Relaxed surfaces of NaInGeO4 (Pnma)

Miller indices refer to the conventional cell with roughly a = 10.8 Å, b = 6.3 Å, c = 5.2 Å. A slab's termination, or an adsorbate's site, needn't be the most stable one. Unless it was free, the lattice is the bulk crystal's, which may come from another functional.

A (010) slab (8 Ge, 8 In, 8 Na and 32 O atoms), relaxed in r2SCAN+rVV10:
56
Lattice="5.1863 0 0 0 10.892 0 0 0 27.294" pbc="T T F"
Na 4.943 10.837 7.288
O 3.744 2.009 7.681
O 4.258 7.83 7.787
O 4.479 4.964 8.748
O 1.062 1.287 8.762
Ge 5.003 6.638 8.826
O 3.296 10.382 8.805
Ge 2.791 1.169 8.882
O 1.538 6.751 8.871
In 5.04 3.026 9.051
In 2.748 8.399 9.166
O 3.616 1.875 10.323
Na 2.625 5.34 10.271
O 4.136 7.209 10.354
Na 5.177 0.041 10.479
O 1.093 3.503 10.749
O 1.47 9.014 10.786
O 3.739 4.266 12.018
O 4.04 9.717 12.031
O 1.648 0.568 12.125
In 2.597 2.445 12.125
Ge 0.274 4.399 12.064
O 0.963 5.998 12.094
In 5.186 7.87 12.075
Ge 2.32 9.844 12.121
O 1.114 3.535 13.393
O 1.483 8.967 13.426
Na 2.603 5.485 13.599
Na 0.01 10.853 13.695
O 3.707 1.911 13.901
O 4.076 7.371 13.868
Ge 2.867 1.047 15.23
In 0.004 3.001 15.169
O 4.241 4.878 15.169
Ge 4.913 6.493 15.173
In 2.592 8.468 15.219
O 3.556 10.34 15.2
O 1.146 1.18 15.276
O 1.446 6.621 15.263
O 3.686 1.943 16.545
O 4.063 7.324 16.508
Na 2.584 5.405 16.815
O 1.542 9.129 16.94
Na 0.032 0.106 17.023
O 1.022 3.571 16.971
In 0.155 7.939 18.128
In 2.446 2.42 18.243
Ge 0.197 4.277 18.412
O 4.131 9.587 18.423
O 1.886 0.482 18.546
O 3.655 4.159 18.532
O 0.703 5.956 18.489
Ge 2.409 9.7 18.468
O 1.664 8.508 19.507
O 1.151 3.437 19.613
Na 2.35 5.501 20.006

A (101) slab (12 Ge, 12 In, 12 Na and 48 O atoms), relaxed in r2SCAN+rVV10:
84
Lattice="6.237 0 0 0 12.0637 0 0 0 28.8677" pbc="T T F"
Na 0.052 5.857 7.545
Na 3.465 11.939 7.512
O 4.696 10.193 7.846
O 3.173 3.539 7.944
O 6.038 3.661 7.953
O 1.667 10.73 8.655
In 1.473 2.801 8.863
Ge 4.568 3.995 8.908
O 1.529 6.701 8.977
O 4.679 5.748 9.176
In 1.602 8.765 9.216
O 2.856 1.048 9.442
O 0.242 1.093 9.506
Ge 4.709 9.875 9.494
Ge 1.531 11.997 9.875
O 3.438 8.723 10.097
O 5.985 8.736 10.08
O 4.638 3.21 10.487
O 1.544 4.073 10.477
Ge 1.561 5.804 10.484
In 4.656 1.125 10.724
In 4.681 7.043 10.839
O 4.692 11.096 10.764
O 1.549 11.37 11.491
O 0.249 6.208 11.624
O 2.871 6.202 11.618
Na 3.13 3.828 12.113
Na 6.175 3.843 12.101
Na 3.179 9.886 12.133
Na 6.182 9.872 12.137
O 3.339 1.446 12.564
O 5.981 1.451 12.566
O 4.678 8.253 12.647
In 1.541 0.509 13.308
In 1.552 6.514 13.44
O 1.559 8.612 13.356
Ge 4.66 1.832 13.711
O 1.541 4.388 13.655
O 4.658 3.576 13.879
Ge 4.674 7.621 14.241
O 0.232 10.947 14.21
O 2.872 10.951 14.206
Ge 1.556 9.817 14.627
O 3.351 6.492 14.658
O 5.991 6.488 14.661
O 1.539 1.799 14.988
O 4.659 0.987 15.212
Ge 1.542 3.543 15.157
In 4.67 10.925 15.428
O 4.677 8.826 15.512
In 4.659 4.866 15.559
O 1.559 9.186 16.221
O 0.221 3.929 16.304
O 2.862 3.924 16.302
Na 0.061 7.552 16.735
Na 3.063 7.567 16.731
Na 0.012 1.547 16.755
Na 3.056 1.532 16.767
O 3.367 11.231 17.243
O 5.99 11.237 17.25
O 4.668 6.068 17.376
In 1.563 10.395 18.028
In 1.537 4.25 18.144
O 1.573 6.343 18.103
O 4.663 1.302 18.39
O 1.52 2.165 18.381
Ge 4.679 11.634 18.384
O 0.319 8.716 18.77
O 2.867 8.703 18.788
Ge 4.65 5.442 18.993
O 3.361 4.282 19.362
O 5.975 4.327 19.426
Ge 1.59 7.564 19.374
In 4.72 8.673 19.652
O 1.561 11.691 19.692
O 4.648 10.737 19.891
Ge 1.45 1.38 19.959
In 4.592 2.574 20.005
O 4.786 6.709 20.213
O 2.92 1.714 20.915
O 0.054 1.836 20.923
O 1.577 7.246 21.022
Na 3.171 11.582 21.323
Na 0.346 5.499 21.356

A (010) slab (12 Ge, 12 In, 12 Na and 48 O atoms), relaxed in r2SCAN+rVV10 with the first 34 atoms held:
84
Lattice="5.1863 0 0 0 10.892 0 0 0 33.531" pbc="T T F"
O 1.13 3.531 13.409
O 1.463 8.977 13.409
Na 0 0 13.647
Na 2.593 5.446 13.647
O 3.723 1.915 13.885
O 4.056 7.361 13.885
Ge 2.866 1.072 15.206
O 1.147 1.181 15.206
In 0.03 3.007 15.206
O 4.28 4.886 15.206
Ge 4.914 6.518 15.206
O 1.446 6.627 15.206
In 2.564 8.453 15.206
O 3.499 10.332 15.206
O 3.723 1.915 16.527
O 4.056 7.361 16.527
Na 0 0 16.766
Na 2.593 5.446 16.766
O 1.13 3.531 17.004
O 1.463 8.977 17.004
O 1.687 0.56 18.325
In 2.623 2.439 18.325
O 3.74 4.265 18.325
Ge 0.273 4.374 18.325
O 0.906 6.006 18.325
In 5.157 7.885 18.325
O 4.039 9.711 18.325
Ge 2.32 9.82 18.325
O 1.13 3.531 19.646
O 1.463 8.977 19.646
Na 0 0 19.884
Na 2.593 5.446 19.884
O 3.723 1.915 20.122
O 4.056 7.361 20.122
Na 4.946 10.836 7.287
O 3.75 2.007 7.681
O 4.263 7.825 7.792
O 1.065 1.285 8.759
O 4.477 4.96 8.758
Ge 5.006 6.632 8.834
O 3.298 10.377 8.804
Ge 2.794 1.167 8.879
O 1.542 6.74 8.871
In 5.045 3.024 9.056
In 2.749 8.392 9.163
O 3.621 1.872 10.321
Na 2.627 5.344 10.29
O 4.136 7.207 10.36
Na 5.172 0.026 10.461
O 1.093 3.502 10.762
O 1.462 9.005 10.773
O 3.745 4.267 12.035
O 4.031 9.71 12.031
O 1.648 0.569 12.095
In 2.599 2.446 12.116
Ge 0.28 4.396 12.084
O 0.968 5.996 12.104
In 5.175 7.858 12.089
Ge 2.31 9.843 12.1
Ge 2.873 1.05 21.447
In 0.006 3 21.415
O 4.241 4.877 21.436
Ge 4.904 6.495 21.431
In 2.582 8.48 21.442
O 3.561 10.342 21.427
O 1.151 1.179 21.496
O 1.438 6.628 21.5
O 3.687 1.944 22.769
O 4.055 7.333 22.758
Na 2.578 5.42 23.07
Na 0.034 0.102 23.241
O 1.028 3.574 23.21
O 1.543 9.13 23.171
In 0.156 7.946 24.368
In 2.452 2.422 24.475
Ge 0.201 4.279 24.652
O 0.705 5.961 24.727
O 4.135 9.598 24.66
Ge 2.412 9.706 24.697
O 1.884 0.486 24.773
O 3.659 4.161 24.772
O 1.67 8.513 25.739
O 1.157 3.439 25.85
Na 2.352 5.502 26.244
